Relaxed crystal structures

InOCl (P4/nmm), relaxed in r2SCAN+rVV10:
{"group": "P4/nmm", "origin": 2, "cell": {"a": 4.04, "c": 5.682}, "sites": [["In", "2c", 0.25, 0.25, 0.1598], ["O", "2a", 0.75, 0.25, 0], ["Cl", "2c", 0.25, 0.25, 0.597]]}

InOCl (P4/nmm), relaxed in r2SCAN+rVV10:
{"group": "P4/nmm", "origin": 2, "cell": {"a": 3.925, "c": 8.919}, "sites": [["In", "2c", 0.25, 0.25, 0.1052], ["O", "2a", 0.75, 0.25, 0], ["Cl", "2c", 0.25, 0.25, 0.3622]]}

GaOCl (P4/nmm), relaxed in r2SCAN+rVV10:
{"group": "P4/nmm", "origin": 2, "cell": {"a": 3.629, "c": 8.428}, "sites": [["Ga", "2c", 0.25, 0.25, 0.0958], ["O", "2a", 0.75, 0.25, 0], ["Cl", "2c", 0.25, 0.25, 0.3447]]}

InOBr (P4/nmm), relaxed in r2SCAN+rVV10:
{"group": "P4/nmm", "origin": 2, "cell": {"a": 3.935, "c": 9.406}, "sites": [["In", "2c", 0.25, 0.25, 0.0998], ["O", "2a", 0.75, 0.25, 0], ["Br", "2c", 0.25, 0.25, 0.3582]]}

InOCl (P4/nmm), relaxed in r2SCAN:
{"group": "P4/nmm", "origin": 2, "cell": {"a": 3.945, "c": 9.179}, "sites": [["In", "2c", 0.25, 0.25, 0.1017], ["O", "2a", 0.75, 0.25, 0], ["Cl", "2c", 0.25, 0.25, 0.3517]]}

SbOBr (P4/nmm), relaxed in r2SCAN+rVV10:
{"group": "P4/nmm", "origin": 2, "cell": {"a": 3.804, "c": 8.21}, "sites": [["Sb", "2c", 0.25, 0.25, 0.1471], ["O", "2a", 0.75, 0.25, 0], ["Br", "2c", 0.25, 0.25, 0.6639]]}
